Relaxed structures from a DFT study of atomic Si adsorbed on Si-terminated C54-TiSi2(111) precovered with 8.8 Si per nm²

They can include metastable forms and reference structures, such as a clean host or a free molecule. Learned potentials proposed many of the starting structures, and made any amorphous part.

A slab (Si61Ti24), relaxed in rev-vdW-DF2 with the first 30 atoms held:
85
Lattice="11.8869 0 0 -3.2621 11.4608 0 0 0 22.5" pbc="T T F"
Si 0.07 2.651 6
Si 6.014 2.651 6
Si 2.945 6.471 6
Si 8.889 6.471 6
Si -0.123 10.292 6
Si 5.82 10.292 6
Si 3.042 1.896 6.934
Si 8.986 1.896 6.934
Si -0.026 5.716 6.934
Si 5.917 5.716 6.934
Si 2.849 9.536 6.934
Si 8.792 9.536 6.934
Ti 5.072 0.384 7.256
Ti 11.016 0.384 7.256
Ti 2.004 4.204 7.256
Ti 7.947 4.204 7.256
Ti -1.065 8.024 7.256
Ti 4.879 8.024 7.256
Ti -0.968 3.448 8.19
Ti 4.975 3.448 8.19
Ti 1.907 7.269 8.19
Ti 7.85 7.269 8.19
Ti -1.162 11.089 8.19
Ti 4.782 11.089 8.19
Si 1.062 1.936 8.512
Si 7.005 1.936 8.512
Si 3.937 5.757 8.512
Si 9.88 5.757 8.512
Si 0.868 9.577 8.512
Si 6.812 9.577 8.512
Si 4.011 1.187 9.44
Si 9.96 1.186 9.418
Si 0.949 5.004 9.423
Si 6.89 5.004 9.424
Si -2.124 8.828 9.425
Si 3.814 8.827 9.425
Si 2.915 3.445 9.705
Si 8.854 3.434 9.685
Si -0.154 7.256 9.694
Si 5.786 7.26 9.699
Si 2.708 11.084 9.721
Si 8.664 11.094 9.698
Si 5.909 2.649 10.704
Si -0.038 2.652 10.672
Si 2.842 6.471 10.679
Si 8.774 6.478 10.663
Si -0.214 10.287 10.704
Si 5.711 10.294 10.675
Ti 7.966 1.147 10.968
Ti 2.029 1.151 11.028
Ti -1.047 4.977 10.979
Ti 4.903 4.972 11.005
Ti 1.836 8.793 11.006
Ti 7.767 8.803 10.984
Ti 10.871 0.393 11.929
Ti 1.862 4.205 11.935
Ti 7.834 4.25 11.893
Ti -1.207 8.002 11.906
Ti 4.744 8.027 11.926
Ti 4.911 0.391 12.021
Si -2.202 10.348 12.133
Si 3.903 2.731 12.182
Si 9.848 2.749 12.162
Si 0.859 6.556 12.164
Si 6.801 6.578 12.166
Si 3.736 10.381 12.175
Si 0.874 1.977 13.197
Si 7.084 2.051 13.163
Si 3.822 5.702 13.193
Si 9.784 5.741 13.175
Si 6.707 9.533 13.194
Si 0.853 9.521 13.268
Si 8.792 0.398 13.537
Si 8.62 8.07 13.532
Si 2.562 0.37 13.586
Si -0.211 4.268 13.576
Si 5.841 4.388 13.585
Si 2.712 8.018 13.558
Si 10.672 1.978 14.341
Si 5.004 2.127 14.271
Si 1.729 5.784 14.35
Si -1.348 9.468 14.32
Si 7.726 5.83 14.366
Si 4.628 9.594 14.367
Si 1.184 11.385 14.973

A slab (Si61Ti24), relaxed in rev-vdW-DF2 with the first 30 atoms held:
85
Lattice="11.8869 0 0 -3.2621 11.4608 0 0 0 22.5" pbc="T T F"
Si 0.07 2.651 6
Si 6.014 2.651 6
Si 2.945 6.471 6
Si 8.889 6.471 6
Si -0.123 10.292 6
Si 5.82 10.292 6
Si 3.042 1.896 6.934
Si 8.986 1.896 6.934
Si -0.026 5.716 6.934
Si 5.917 5.716 6.934
Si 2.849 9.536 6.934
Si 8.792 9.536 6.934
Ti 5.072 0.384 7.256
Ti 11.016 0.384 7.256
Ti 2.004 4.204 7.256
Ti 7.947 4.204 7.256
Ti -1.065 8.024 7.256
Ti 4.879 8.024 7.256
Ti -0.968 3.448 8.19
Ti 4.975 3.448 8.19
Ti 1.907 7.269 8.19
Ti 7.85 7.269 8.19
Ti -1.162 11.089 8.19
Ti 4.782 11.089 8.19
Si 1.062 1.936 8.512
Si 7.005 1.936 8.512
Si 3.937 5.757 8.512
Si 9.88 5.757 8.512
Si 0.868 9.577 8.512
Si 6.812 9.577 8.512
Si 4.017 1.19 9.421
Si 9.956 1.186 9.427
Si 0.948 5.002 9.428
Si 6.89 5.006 9.424
Si -2.123 8.819 9.434
Si 3.812 8.828 9.432
Si 2.915 3.442 9.696
Si 8.862 3.445 9.705
Si -0.148 7.257 9.713
Si 5.78 7.263 9.699
Si 2.725 11.09 9.695
Si 8.652 11.077 9.696
Si -0.033 2.65 10.674
Si 5.907 2.663 10.674
Si 2.834 6.482 10.68
Si 8.791 6.465 10.679
Si -0.21 10.306 10.659
Si 5.71 10.291 10.679
Ti 2.022 1.147 10.989
Ti 7.957 1.155 10.986
Ti -1.034 4.964 11.014
Ti 4.89 4.981 10.978
Ti 1.82 8.807 11.015
Ti 7.763 8.787 10.988
Ti 4.955 0.403 11.91
Ti 1.888 4.226 11.922
Ti 7.812 4.199 11.932
Ti -1.191 8.028 11.947
Ti 4.739 8.027 11.943
Ti 10.888 0.372 11.953
Si 6.788 6.535 12.149
Si 9.851 2.713 12.165
Si 3.931 2.756 12.172
Si 0.878 6.566 12.194
Si -2.23 10.375 12.158
Si 3.735 10.379 12.168
Si 0.986 1.98 13.145
Si 6.881 1.937 13.19
Si 3.852 5.746 13.194
Si 9.778 5.665 13.207
Si 0.791 9.645 13.235
Si 6.77 9.571 13.246
Si 8.725 0.431 13.534
Si 2.927 0.505 13.508
Si 8.606 7.969 13.471
Si -0.108 4.315 13.612
Si 5.739 4.268 13.558
Si 2.652 8.091 13.575
Si 4.632 9.63 14.349
Si 10.743 1.913 14.381
Si 4.797 2.002 14.366
Si 1.789 5.812 14.391
Si 7.684 5.798 14.362
Si -1.348 9.51 14.366
Si 8.44 11.009 14.483

A slab (Si61Ti24), relaxed in rev-vdW-DF2 with the first 30 atoms held:
85
Lattice="11.8869 0 0 -3.2621 11.4608 0 0 0 22.5" pbc="T T F"
Si 0.07 2.651 6
Si 6.014 2.651 6
Si 2.945 6.471 6
Si 8.889 6.471 6
Si -0.123 10.292 6
Si 5.82 10.292 6
Si 3.042 1.896 6.934
Si 8.986 1.896 6.934
Si -0.026 5.716 6.934
Si 5.917 5.716 6.934
Si 2.849 9.536 6.934
Si 8.792 9.536 6.934
Ti 5.072 0.384 7.256
Ti 11.016 0.384 7.256
Ti 2.004 4.204 7.256
Ti 7.947 4.204 7.256
Ti -1.065 8.024 7.256
Ti 4.879 8.024 7.256
Ti -0.968 3.448 8.19
Ti 4.975 3.448 8.19
Ti 1.907 7.269 8.19
Ti 7.85 7.269 8.19
Ti -1.162 11.089 8.19
Ti 4.782 11.089 8.19
Si 1.062 1.936 8.512
Si 7.005 1.936 8.512
Si 3.937 5.757 8.512
Si 9.88 5.757 8.512
Si 0.868 9.577 8.512
Si 6.812 9.577 8.512
Si 4.004 1.185 9.434
Si 9.962 1.185 9.426
Si 0.949 5.008 9.421
Si 6.895 5.004 9.421
Si -2.127 8.831 9.433
Si 3.812 8.832 9.432
Si 2.911 3.446 9.702
Si 8.86 3.443 9.695
Si -0.147 7.266 9.705
Si 5.783 7.262 9.689
Si 2.722 11.088 9.707
Si 8.662 11.089 9.704
Si -0.03 2.648 10.682
Si 5.92 2.664 10.667
Si 2.824 6.488 10.682
Si 8.773 6.459 10.669
Si -0.235 10.297 10.711
Si 5.715 10.294 10.683
Ti 7.973 1.157 10.986
Ti -1.039 4.971 10.982
Ti 4.891 4.987 10.964
Ti 1.829 8.821 11.044
Ti 7.766 8.78 10.996
Ti 2.044 1.157 11.057
Ti 4.954 0.407 11.933
Ti 10.873 0.387 11.948
Ti 1.868 4.204 11.938
Ti 7.807 4.2 11.915
Ti -1.222 8.008 11.925
Ti 4.747 8.024 11.916
Si 3.962 2.779 12.148
Si 6.781 6.53 12.137
Si -2.25 10.377 12.144
Si 9.866 2.743 12.177
Si 0.841 6.557 12.184
Si 3.74 10.384 12.188
Si 0.911 1.904 13.21
Si 6.947 1.927 13.186
Si 3.831 5.724 13.178
Si 9.767 5.685 13.174
Si 6.7 9.548 13.19
Si 0.8 9.538 13.286
Si 5.74 4.275 13.529
Si 8.526 7.963 13.542
Si 8.808 0.422 13.573
Si -0.202 4.244 13.565
Si 2.717 8.026 13.554
Si 2.961 0.646 13.673
Si -1.538 9.383 14.216
Si 7.687 5.746 14.334
Si 1.743 5.777 14.348
Si 10.713 1.988 14.37
Si 4.888 2.081 14.354
Si 4.614 9.592 14.358
Si 0.106 10.516 15.439

A slab (Si61Ti24), relaxed in rev-vdW-DF2 with the first 30 atoms held:
85
Lattice="11.8869 0 0 -3.2621 11.4608 0 0 0 22.5" pbc="T T F"
Si 0.07 2.651 6
Si 6.014 2.651 6
Si 2.945 6.471 6
Si 8.889 6.471 6
Si -0.123 10.292 6
Si 5.82 10.292 6
Si 3.042 1.896 6.934
Si 8.986 1.896 6.934
Si -0.026 5.716 6.934
Si 5.917 5.716 6.934
Si 2.849 9.536 6.934
Si 8.792 9.536 6.934
Ti 5.072 0.384 7.256
Ti 11.016 0.384 7.256
Ti 2.004 4.204 7.256
Ti 7.947 4.204 7.256
Ti -1.065 8.024 7.256
Ti 4.879 8.024 7.256
Ti -0.968 3.448 8.19
Ti 4.975 3.448 8.19
Ti 1.907 7.269 8.19
Ti 7.85 7.269 8.19
Ti -1.162 11.089 8.19
Ti 4.782 11.089 8.19
Si 1.062 1.936 8.512
Si 7.005 1.936 8.512
Si 3.937 5.757 8.512
Si 9.88 5.757 8.512
Si 0.868 9.577 8.512
Si 6.812 9.577 8.512
Si 4.017 1.189 9.428
Si 9.953 1.18 9.432
Si 0.941 5.011 9.428
Si 6.891 5.003 9.435
Si -2.117 8.824 9.425
Si 3.816 8.822 9.419
Si 2.913 3.442 9.7
Si 8.85 3.446 9.713
Si -0.154 7.265 9.7
Si 5.785 7.263 9.699
Si 2.715 11.081 9.698
Si 8.669 11.078 9.696
Si -0.031 2.651 10.681
Si 5.909 2.661 10.686
Si 2.836 6.478 10.668
Si 8.774 6.481 10.656
Si -0.228 10.303 10.679
Si 5.701 10.282 10.668
Ti 7.956 1.147 10.989
Ti 2.026 1.162 10.992
Ti -1.043 4.972 11.02
Ti 4.891 4.979 10.996
Ti 1.828 8.802 10.982
Ti 7.776 8.8 10.987
Ti 4.936 0.392 11.933
Ti 10.87 0.366 11.926
Ti 1.865 4.215 11.921
Ti 4.721 8.008 11.928
Ti -1.187 8.054 11.927
Ti 7.843 4.199 11.99
Si 9.849 2.69 12.191
Si 3.929 2.752 12.183
Si 0.873 6.592 12.171
Si 6.783 6.562 12.166
Si -2.2 10.397 12.172
Si 3.718 10.36 12.158
Si 9.688 5.876 13.072
Si 6.929 1.909 13.221
Si 1.021 1.976 13.203
Si 3.826 5.717 13.213
Si 6.674 9.505 13.157
Si 0.782 9.562 13.198
Si 8.753 0.329 13.503
Si -0.164 4.31 13.517
Si 2.865 0.437 13.552
Si 5.726 4.24 13.56
Si 2.661 8.072 13.559
Si 8.647 8.16 13.586
Si 10.825 1.592 14.323
Si 4.819 1.965 14.356
Si 1.725 5.822 14.364
Si 7.625 5.869 14.378
Si -1.303 9.637 14.366
Si 4.612 9.579 14.354
Si 9.524 3.659 14.646
